Relaxed surfaces of LaNb3O9 (Pnma)

Miller indices refer to the conventional cell with roughly a = 6.6 Å, b = 7.7 Å, c = 12.6 Å. A slab's termination, or an adsorbate's site, needn't be the most stable one. Unless it was free, the lattice is the bulk crystal's, which may come from another functional.

A (001) slab (8 La, 24 Nb and 72 O atoms), relaxed in r2SCAN with the first 42 atoms held:
104
Lattice="10.1151 0 0 1.5041 10.0026 0 0 0 28.1739" pbc="T T F"
O 1.166 1.583 11.843
O 6.976 6.584 11.843
Nb 0 0 12.127
Nb 2.905 2.501 12.127
Nb 5.81 5.001 12.127
Nb 8.714 7.502 12.127
La 6.296 1.498 12.411
O 4.644 3.418 12.412
La 1.991 6.5 12.411
O 10.453 8.42 12.412
O 8.728 1.27 12.659
O 1.855 4.061 12.659
O 4.423 6.271 12.659
O 7.665 9.062 12.659
O 0.33 0.051 14.087
O 2.805 2.182 14.087
O 6.14 5.052 14.087
O 8.615 7.183 14.087
O 4.765 0.55 14.207
O 7.462 2.872 14.207
O 10.574 5.552 14.207
O 3.156 7.873 14.207
O 10.223 2.812 14.378
O 5.918 7.813 14.378
O 7.385 0.234 14.684
O 3.08 5.235 14.684
Nb 8.933 1.404 14.847
Nb 1.692 3.878 14.847
Nb 4.628 6.405 14.847
Nb 7.502 8.879 14.847
Nb 3.845 1.377 15.674
Nb 6.781 3.905 15.674
Nb 9.655 6.379 15.674
Nb 2.475 8.906 15.674
O 5.233 2.734 15.837
O 11.042 7.736 15.837
O 2.261 0.311 16.144
O 8.07 5.313 16.144
O 9.614 0.371 16.315
O 2.612 3.051 16.315
O 5.309 5.373 16.315
O 8.422 8.052 16.315
O 3.712 7.309 7.674
O 6.744 9.92 7.674
O 6.271 4.533 7.912
O 9.109 6.976 7.912
O 3.388 1.997 8.011
O 1.93 9.45 8.011
O 3.564 4.713 8.089
O 9.333 9.679 8.089
O 6.444 7.202 8.246
O 0.673 2.156 8.432
O 8.078 2.355 8.422
O 0.879 4.866 8.422
Nb 9.319 0.839 8.569
Nb 2.193 3.413 8.569
Nb 4.953 5.978 8.561
Nb 7.876 8.494 8.561
Nb 4.41 0.787 9.057
Nb 2.975 8.259 9.057
Nb 7 3.604 9.307
Nb 9.919 6.117 9.307
O 4.365 9.617 9.442
O 8.608 4.689 9.693
O 5.749 2.077 9.779
O 1.5 7.127 9.779
O 4.283 7.019 10.072
O 6.946 9.312 10.072
O 5.494 4.906 10.206
O 8.856 7.8 10.206
O 9.295 0.468 10.347
O 2.564 3.381 10.347
O 3.9 1.018 11.475
O 2.822 8.798 11.475
O 7.215 3.624 11.567
O 9.867 5.908 11.567
La 5.285 8.548 11.726
La 9.575 3.565 12.104
O 8.196 2.481 16.406
O 0.737 4.768 16.406
O 4.048 7.612 16.448
O 6.395 9.632 16.448
O 6.566 3.816 17.818
O 9.775 6.578 17.818
O 3.942 1.552 17.906
O 2.288 8.836 17.906
La 4.11 4.018 18.015
La 9.94 9.036 18.015
La 1.399 1.312 18.229
Nb 3.807 7.524 18.319
Nb 6.518 9.857 18.319
O 6.621 0.863 18.377
La 7.507 5.967 18.418
O 2.571 6.084 18.377
O 9.132 4.079 18.75
Nb 7.894 2.515 18.76
Nb 10.863 5.071 18.76
O 5.137 6.355 18.894
O 7.476 8.368 18.894
O 9.29 1.156 18.979
O 1.885 3.489 18.979
O 4.743 9.178 18.986
O 7.143 2.827 20.29
O 10.667 5.86 20.29

A (101) slab (8 La, 24 Nb and 72 O atoms), relaxed in r2SCAN with the first 41 atoms held:
104
Lattice="7.6658 0 0 0 14.1651 0 0 0 27.3107" pbc="T T F"
La 5.749 2.372 11.723
O 0.137 7.43 11.714
O 3.696 7.43 11.714
La 5.749 9.957 11.987
O 5.749 5.039 12.097
O 1.916 5.358 12.149
Nb 3.853 5.56 12.116
Nb 7.645 5.56 12.116
O 5.749 13.748 12.14
Nb 0.02 13.547 12.173
Nb 3.812 13.547 12.173
O 1.916 14.067 12.192
La 1.916 9.15 12.302
La 1.916 2.569 12.566
O 3.97 11.677 12.575
O 7.528 11.677 12.575
O 4.055 1.334 13.164
O 7.443 1.334 13.164
O 0.137 4.027 13.651
O 3.696 4.027 13.651
O 4.055 9.356 13.659
O 7.443 9.356 13.659
O 4.116 6.365 13.995
O 7.382 6.365 13.995
O 1.916 10.967 14.289
O 0.283 13.282 14.308
O 3.549 13.282 14.308
O 1.916 7.969 14.543
O 5.749 11.191 14.523
Nb 0.02 11.278 14.708
Nb 3.812 11.278 14.708
O 1.916 1.39 14.808
Nb 0 0.934 15.064
Nb 3.833 0.934 15.064
Nb 0 8.016 15.064
Nb 3.833 8.016 15.064
O 5.749 0.477 15.32
Nb 3.853 4.755 15.421
Nb 7.645 4.755 15.421
O 1.916 4.841 15.605
O 5.749 8.063 15.585
O 4.002 12.54 7.901
O 7.497 12.54 7.901
O 4.004 9.226 8.249
O 7.495 9.226 8.249
O 1.916 0.186 8.6
O 5.749 0.32 8.64
O 0.109 2.226 8.577
O 3.724 2.226 8.577
O 1.916 4.368 8.608
O 5.749 4.053 8.882
Nb 0.001 0.098 8.984
Nb 3.831 0.098 8.984
O 1.916 10.998 8.977
Nb 3.839 11.039 9.004
Nb 7.659 11.039 9.004
Nb 0.062 3.96 9.125
Nb 3.771 3.96 9.125
O 1.916 7.825 9.632
O 5.749 11.026 9.637
Nb 3.846 7.955 9.698
Nb 7.653 7.955 9.698
O 3.966 5.942 9.806
O 7.533 5.942 9.806
O 5.749 8.083 10.1
O 0.193 12.744 10.314
O 3.64 12.744 10.314
O 3.982 0.911 10.732
O 7.517 0.911 10.732
O 0.201 9.703 10.68
O 3.632 9.703 10.68
O 0.165 3.654 11.005
O 3.668 3.654 11.005
O 4.068 2.81 15.794
O 7.43 2.81 15.794
O 5.749 4.978 15.775
O 0.275 9.615 16.147
O 3.558 9.615 16.147
O 4.088 12.025 16.434
O 7.41 12.025 16.434
O 0.217 6.668 16.532
O 3.616 6.668 16.532
O 0.231 0.463 16.971
O 3.602 0.463 16.971
O 1.916 2.35 17.507
La 5.749 13.487 17.649
O 5.749 10.348 17.731
O 5.749 2.006 17.947
O 0.181 4.357 17.943
O 3.651 4.357 17.943
O 1.916 11.146 17.948
Nb 0.037 2.418 17.954
Nb 3.796 2.418 17.954
La 1.916 5.914 17.981
La 5.749 8.024 17.989
Nb 0.046 10.696 18.028
Nb 3.787 10.696 18.028
La 1.916 13.86 18.649
O 0.011 8.98 18.835
O 3.821 8.98 18.835
O 4.065 12.251 19.036
O 7.433 12.251 19.036
O 0.381 1.446 19.449
O 3.452 1.446 19.449

A (100) slab (8 La, 24 Nb and 72 O atoms), relaxed in r2SCAN with the first 39 atoms held:
104
Lattice="7.6658 0 0 0 12.5339 0 0 0 28.9501" pbc="T T F"
O 5.749 2.557 12.134
O 4.055 0.531 12.224
O 7.443 0.531 12.224
Nb 0.02 2.72 12.257
Nb 3.812 2.72 12.257
Nb 3.853 8.987 12.627
Nb 7.645 8.987 12.627
O 0.222 6.798 12.66
O 3.61 6.798 12.66
O 1.916 8.824 12.75
O 5.749 8.517 12.853
O 3.97 4.188 13.484
O 7.528 4.188 13.484
O 1.916 12.25 13.653
La 5.749 5.983 13.764
O 4.116 10.574 13.915
O 7.382 10.574 13.915
Nb 0 0 14.092
Nb 3.833 0 14.092
O 0.283 1.96 14.269
O 3.549 1.96 14.269
La 1.916 6.551 14.419
O 5.749 0.284 14.531
O 0.137 8.346 14.7
O 3.696 8.346 14.7
O 1.916 4.016 15.331
O 5.749 3.71 15.434
O 4.055 5.736 15.524
O 7.443 5.736 15.524
Nb 0.02 3.547 15.557
Nb 3.812 3.547 15.557
Nb 3.853 9.814 15.927
Nb 7.645 9.814 15.927
O 1.916 9.977 16.05
O 0.222 12.003 15.959
O 3.61 12.003 15.959
O 5.749 10.283 16.152
O 3.97 2.079 16.783
O 7.528 2.079 16.783
O 0.118 9.041 7.828
O 3.714 9.041 7.828
La 1.916 7.683 8.158
O 1.916 3.51 8.521
O 5.749 3.602 8.561
O 3.84 5.67 8.889
O 7.659 5.67 8.889
Nb 0.017 3.724 9.126
Nb 3.816 3.724 9.126
O 0.283 11.893 9.229
O 3.55 11.893 9.229
Nb 3.844 10.074 9.37
Nb 7.654 10.074 9.37
O 1.916 9.543 9.627
O 5.749 10.438 9.59
O 4.023 2.104 10.085
O 7.476 2.104 10.085
La 5.749 0.311 10.425
O 1.916 6.651 10.428
O 4.184 8.223 10.508
O 7.315 8.223 10.508
Nb 3.863 6.414 10.784
Nb 7.635 6.414 10.784
O 0.279 4.313 10.95
O 3.554 4.313 10.95
O 5.749 5.946 11.142
La 1.916 12.323 11.103
O 0.178 10.473 11.439
O 3.655 10.473 11.439
O 1.916 2.266 11.931
O 1.916 6.598 16.944
La 5.749 0.387 17.071
O 4.137 8.232 17.149
O 7.361 8.232 17.149
O 0.303 4.33 17.522
O 3.53 4.33 17.522
Nb 0.042 6.259 17.481
Nb 3.791 6.259 17.481
La 1.916 12.298 17.687
O 5.749 5.976 17.858
O 0.18 10.453 17.899
O 3.653 10.453 17.899
O 5.749 2.363 18.736
O 4.035 0.226 18.845
O 7.464 0.226 18.845
O 1.916 2.305 18.777
Nb 3.846 2.801 19.072
Nb 7.652 2.801 19.072
Nb 0.012 9.072 19.18
Nb 3.821 9.072 19.18
O 0.149 6.917 19.289
O 3.684 6.917 19.289
O 1.916 8.872 19.426
O 5.749 8.531 19.59
O 4.179 4.284 20.012
O 7.32 4.284 20.012
La 5.749 6.08 20.219
O 3.953 10.41 20.487
O 7.546 10.41 20.487
Nb 3.902 12.466 20.646
Nb 7.597 12.466 20.646
O 0.081 1.809 20.808
O 3.752 1.809 20.808
O 1.916 12.255 20.787
O 5.749 12.394 21.3
